Relaxed point defects in CaSr2O3 (C2/m)

Each is one defect in a periodic cell, named by the atoms that it adds and removes. Nearby atoms may have rearranged, and its site needn't be the most stable one. Unless it was free, the lattice is the bulk crystal's, which may come from another functional.

La in place of one Sr atom (Ca10LaO30Sr19, charge +1), relaxed in r2SCAN+rVV10:
60
Lattice="-8.2059 0 5.8022 0 10.6562 0 -7.1764 5.3281 -5.8046" pbc="T T T"
O -6.255 5.328 -4.366
O -9.161 7.086 -4.353
O -6.121 8.822 -4.414
O -6.12 12.487 -4.414
O -9.161 14.225 -4.355
Sr -5.094 3.53 -2.908
La -8.202 5.326 -2.909
Sr -5.092 7.125 -2.907
Sr -8.199 8.901 -2.906
Sr -11.283 10.655 -2.898
Sr -5.124 10.655 -2.913
Sr -8.2 12.411 -2.908
O -7.241 3.569 -1.458
O -7.242 7.084 -1.461
O -10.147 5.327 -1.447
O -4.034 5.327 -1.391
O -13.363 7.146 -1.389
O -10.281 8.823 -1.402
O -4.132 8.821 -1.385
O -13.272 10.656 -1.403
O -7.113 10.656 -1.397
O -10.28 12.487 -1.401
O -4.133 12.491 -1.387
O -13.363 14.165 -1.392
Ca -9.237 3.534 0.015
Ca -3.082 3.565 -0.013
Sr -12.304 5.326 -0.006
Sr -6.136 5.328 0.021
Ca -9.235 7.119 0.015
Ca -3.081 7.089 -0.012
Ca -12.303 8.888 -0.004
Ca -6.147 8.894 0.004
Sr -9.234 10.653 -0.001
Sr -3.091 10.657 -0.027
Ca -12.305 12.425 -0.004
Ca -6.145 12.416 0.005
O -11.244 3.508 1.382
O -5.095 3.491 1.377
O -8.263 5.328 1.388
O -2.117 5.326 1.391
O -11.245 7.144 1.38
O -5.094 7.164 1.378
O -8.167 8.816 1.373
O -11.339 10.656 1.396
O -5.193 10.653 1.383
O -8.167 12.494 1.373
Sr -4.135 1.796 2.899
Sr -7.182 3.548 2.898
Sr -10.244 5.327 2.903
Sr -7.183 7.105 2.898
Sr -10.25 8.876 2.895
Sr -4.133 8.858 2.901
Sr -7.188 10.656 2.893
Sr -10.248 12.434 2.897
O -9.264 3.487 4.422
O -9.265 7.167 4.423
O -9.169 10.654 4.407
Ca -8.196 1.791 5.778
Sr -8.202 5.327 5.798
Ca -8.196 8.865 5.779

La in place of one Sr atom (Ca10LaO30Sr19, charge +1), relaxed in HSE06:
60
Lattice="-8.2059 0 5.8022 0 10.6562 0 -7.1764 5.3281 -5.8046" pbc="T T T"
O -6.156 8.896 -4.458
O -6.157 12.417 -4.458
O -6.21 5.328 -4.414
Sr -5.132 3.543 -2.911
Sr -8.206 5.329 -2.907
Sr -5.131 7.114 -2.911
Sr -8.216 8.857 -2.874
Sr -5.099 10.657 -2.871
Sr -8.216 12.456 -2.874
O -7.203 3.499 -1.403
O -10.191 5.329 -1.399
O -4.049 5.329 -1.426
O -13.359 7.162 -1.396
O -7.202 7.159 -1.403
O -10.295 8.842 -1.405
O -4.121 8.819 -1.404
O -13.334 10.657 -1.366
O -7.113 10.657 -1.405
O -10.295 12.471 -1.405
O -4.121 12.495 -1.403
O -13.359 14.153 -1.396
Ca -3.104 3.538 -0.008
Ca -9.223 3.56 -0.007
Sr -12.303 5.329 -0.016
Sr -6.153 5.328 -0.018
Ca -9.223 7.098 -0.008
Ca -3.104 7.119 -0.007
Ca -12.274 8.866 -0.006
Ca -6.153 8.888 -0.007
Sr -9.223 10.656 0.003
Sr -3.073 10.657 0.002
Ca -12.272 12.447 -0.007
Ca -6.153 12.426 -0.007
O -2.016 1.833 1.381
O -11.255 3.49 1.389
O -5.08 3.514 1.391
O -8.262 5.328 1.391
O -2.042 5.329 1.35
O -5.08 7.142 1.391
O -11.254 7.167 1.388
O -8.172 8.827 1.388
O -2.016 8.824 1.381
O -11.326 10.657 1.411
O -5.186 10.657 1.385
O -8.173 12.486 1.388
Sr -4.1 1.776 2.895
Sr -7.16 3.529 2.859
Sr -10.276 5.328 2.857
Sr -4.099 5.328 2.895
Sr -7.16 7.128 2.859
Sr -10.244 8.871 2.897
Sr -4.1 8.882 2.895
Sr -7.17 10.656 2.893
Sr -10.244 12.443 2.897
O -9.218 3.569 4.443
O -9.218 7.089 4.442
O -9.166 10.657 4.4
Ca -8.202 1.748 5.797
La -8.203 5.329 5.796
Ca -8.203 8.909 5.796

La in place of one Sr atom (Ca10LaO30Sr19, atomic moments summing to 0.4 μB), relaxed in HSE06:
60
Lattice="-8.2059 0 5.8022 0 10.6562 0 -7.1764 5.3281 -5.8046" pbc="T T T"
O -6.131 8.847 -4.468
O -6.131 12.463 -4.474
O -6.218 5.328 -4.408
Sr -5.117 3.546 -2.919
Sr -8.214 5.328 -2.906
Sr -5.122 7.111 -2.919
Sr -8.191 8.874 -2.894
Sr -5.136 10.652 -2.896
Sr -8.193 12.44 -2.897
O -7.195 3.497 -1.407
O -10.2 5.33 -1.396
O -4.041 5.327 -1.421
O -13.352 7.158 -1.403
O -7.198 7.157 -1.402
O -10.282 8.842 -1.411
O -4.129 8.819 -1.398
O -13.302 10.658 -1.35
O -7.119 10.659 -1.376
O -10.28 12.471 -1.413
O -4.134 12.494 -1.392
O -13.356 14.155 -1.397
Ca -3.11 3.537 -0.007
Ca -9.217 3.559 -0.011
Sr -12.308 5.33 -0.002
Sr -6.144 5.329 -0.02
Ca -9.219 7.099 -0.009
Ca -3.108 7.12 -0.008
Ca -12.268 8.866 -0.007
Ca -6.156 8.886 -0.005
Sr -9.231 10.656 0.004
Sr -3.068 10.655 -0.012
Ca -12.266 12.448 -0.008
Ca -6.158 12.426 -0.003
O -2.074 5.327 1.334
O -2.02 1.831 1.383
O -11.241 3.491 1.377
O -5.096 3.515 1.399
O -8.256 5.327 1.361
O -5.094 7.143 1.397
O -11.247 7.167 1.383
O -8.177 8.829 1.387
O -2.023 8.827 1.389
O -11.334 10.658 1.406
O -5.177 10.656 1.382
O -8.181 12.488 1.393
Sr -4.097 1.781 2.895
Sr -7.183 3.545 2.882
Sr -10.239 5.333 2.88
Sr -4.099 5.329 2.895
Sr -7.184 7.112 2.879
Sr -10.253 8.873 2.905
Sr -4.103 8.877 2.895
Sr -7.162 10.657 2.892
Sr -10.258 12.44 2.905
O -9.158 10.657 4.394
O -9.245 3.523 4.459
O -9.244 7.138 4.453
Ca -8.2 1.748 5.797
La -8.202 5.328 5.796
Ca -8.205 8.909 5.795
